Relaxed structures from a DFT study of a vacancy of N next to interstitial H in BN (F-43m)

They can include metastable forms, forms that only their symmetry keeps from distorting, and reference structures, such as a clean host or a free molecule. Many lattices were held, and may come from another functional. Learned potentials proposed many of the starting structures, and made any amorphous part.

A supercell with the defect (108 B, 1 H and 107 N atoms), relaxed in r2SCAN:
216
Lattice="0 10.8294 0 -10.8294 0 0 0 0 10.8294" pbc="T T T"
B -1.795 1.795 0.009
B -3.604 3.607 0
B -1.8 5.409 0
B -7.221 7.225 0
B -3.612 7.217 0.002
B 0 7.217 0.004
B -9.033 9.033 0.009
B -5.42 9.029 0
B -1.822 9.007 0.009
B -3.612 10.828 0.004
B -0.059 10.769 0.07
H -9.533 1.293 0.511
N -6.321 0.908 0.897
N -2.71 0.894 0.91
N -4.509 2.707 0.902
N -0.871 2.662 0.902
N -8.064 2.765 0.873
N -9.921 4.507 0.897
N -6.297 4.531 0.898
N -2.698 4.502 0.903
N -8.122 6.319 0.902
N -4.509 6.319 0.903
N -0.902 6.311 0.905
N -9.934 8.118 0.91
N -6.327 8.13 0.903
N -2.718 8.111 0.908
N -4.517 9.926 0.905
N -0.935 9.893 0.928
N -8.167 9.957 0.901
B -5.422 0.003 1.802
B -7.23 1.815 1.779
B -3.612 1.801 1.806
B -9.013 3.599 1.779
B -5.412 3.611 1.802
B -1.794 3.595 1.807
B -10.825 5.407 1.802
B -7.217 5.416 1.802
B -3.608 5.409 1.806
B -9.027 7.217 1.806
B -5.419 7.221 1.806
B -1.81 7.209 1.809
B -7.233 9.034 1.807
B -3.62 9.018 1.809
B -0.017 9.001 1.823
B -1.827 10.811 1.823
B -0.059 1.735 1.865
B -9.094 10.769 1.865
N -8.167 0.903 2.677
N -4.517 0.9 2.708
N -0.935 0.877 2.741
N -9.925 2.662 2.677
N -6.322 2.704 2.703
N -2.706 2.7 2.709
N -8.124 4.507 2.703
N -4.511 4.509 2.707
N -0.898 4.5 2.704
N -9.929 6.311 2.708
N -6.319 6.317 2.707
N -2.709 6.309 2.71
N -8.129 8.122 2.709
N -4.519 8.119 2.71
N -0.913 8.106 2.719
N -9.951 9.893 2.741
N -6.328 9.93 2.704
N -2.722 9.915 2.719
B -9.033 1.795 3.601
B -5.42 1.804 3.605
B -1.822 1.796 3.627
B -7.222 3.606 3.604
B -3.61 3.606 3.609
B -0.002 3.595 3.6
B -9.024 5.409 3.605
B -5.416 5.413 3.609
B -1.805 5.407 3.611
B -7.222 7.218 3.609
B -3.614 7.214 3.613
B -0.003 7.209 3.616
B -9.033 9.007 3.627
B -5.422 9.023 3.611
B -1.814 9.014 3.62
B -7.233 10.827 3.6
B -3.619 10.825 3.616
B -0.017 10.811 3.633
N -9.934 0.894 4.516
N -6.327 0.901 4.504
N -2.718 0.897 4.523
N -8.126 2.702 4.506
N -4.513 2.705 4.51
N -0.903 2.7 4.512
N -9.927 4.502 4.504
N -6.317 4.511 4.508
N -2.706 4.507 4.512
N -8.124 6.316 4.51
N -4.514 6.315 4.513
N -0.904 6.309 4.515
N -9.932 8.111 4.523
N -6.321 8.122 4.512
N -2.713 8.115 4.518
N -8.129 9.925 4.512
N -4.519 9.924 4.515
N -0.913 9.915 4.528
B -7.222 1.805 5.409
B -3.612 1.802 5.417
B 0 1.801 5.417
B -9.024 3.607 5.409
B -5.413 3.609 5.41
B -1.804 3.606 5.416
B -7.219 5.415 5.41
B -3.609 5.412 5.415
B -0.001 5.409 5.413
B -9.026 7.216 5.417
B -5.416 7.219 5.415
B -1.807 7.214 5.419
B -7.222 9.025 5.416
B -3.614 9.021 5.419
B -0.003 9.018 5.425
B -9.027 10.828 5.417
B -5.419 10.828 5.413
B -1.81 10.825 5.425
N -8.122 0.902 6.315
N -4.509 0.901 6.315
N -0.902 0.9 6.323
N -9.926 2.707 6.315
N -6.312 2.709 6.308
N -2.704 2.705 6.318
N -8.12 4.516 6.308
N -4.509 4.512 6.315
N -0.902 4.509 6.317
N -9.927 6.319 6.315
N -6.316 6.319 6.315
N -2.707 6.315 6.319
N -8.124 8.124 6.318
N -4.514 8.121 6.319
N -0.904 8.119 6.325
N -9.929 9.926 6.323
N -6.319 9.927 6.317
N -2.709 9.924 6.325
B -10.825 0.003 7.227
B -7.217 0.003 7.218
B -9.018 1.81 7.217
B -5.405 1.806 7.21
B -1.8 1.804 7.225
B -10.826 3.611 7.218
B -7.212 3.616 7.208
B -3.604 3.609 7.219
B -9.023 5.424 7.21
B -5.411 5.417 7.217
B -1.803 5.413 7.221
B -7.219 7.224 7.219
B -3.609 7.219 7.222
B -0.001 7.221 7.225
B -9.024 9.029 7.225
B -5.416 9.025 7.221
B -1.805 9.023 7.227
B -3.608 10.828 7.225
N -9.921 0.908 8.127
N -6.297 0.906 8.103
N -2.698 0.901 8.132
N -8.107 2.721 8.101
N -4.502 2.709 8.118
N -0.897 2.704 8.127
N -9.922 4.531 8.103
N -6.309 4.519 8.115
N -2.702 4.511 8.123
N -8.12 6.326 8.118
N -4.509 6.319 8.122
N -0.902 6.317 8.125
N -9.927 8.13 8.132
N -6.317 8.126 8.123
N -2.706 8.122 8.127
N -8.124 9.931 8.127
N -4.511 9.927 8.125
N -0.898 9.93 8.134
B -9.013 0.026 9.035
B -5.412 0.003 9.023
B -10.803 1.815 9.036
B -7.185 1.815 8.991
B -3.604 1.805 9.027
B -9.014 3.643 8.991
B -5.402 3.616 9.018
B -1.799 3.606 9.028
B -10.826 5.416 9.023
B -7.212 5.426 9.018
B -3.604 5.415 9.025
B -9.024 7.225 9.027
B -5.413 7.224 9.025
B -1.804 7.218 9.028
B -7.222 9.03 9.028
B -3.61 9.025 9.028
B -0.001 9.034 9.039
B -1.794 10.827 9.039
N -8.064 0.932 9.869
N -4.509 0.902 9.927
N -6.295 2.721 9.913
N -2.7 2.702 9.932
N -9.896 2.764 9.87
N -8.107 4.533 9.913
N -4.502 4.516 9.925
N -0.897 4.507 9.93
N -9.926 6.319 9.927
N -6.312 6.326 9.925
N -2.704 6.316 9.929
N -8.126 8.128 9.932
N -4.513 8.124 9.929
N -0.903 8.122 9.934
N -6.322 9.931 9.93
N -2.706 9.925 9.934
N -0.871 0.903 9.972
N -9.925 9.957 9.972
B -8.896 1.932 10.702
B -7.23 0.026 10.819
B -5.411 1.81 10.824
B -10.803 3.599 10.819
B -7.185 3.643 10.819
B -9.018 5.417 10.824
B -5.405 5.424 10.828
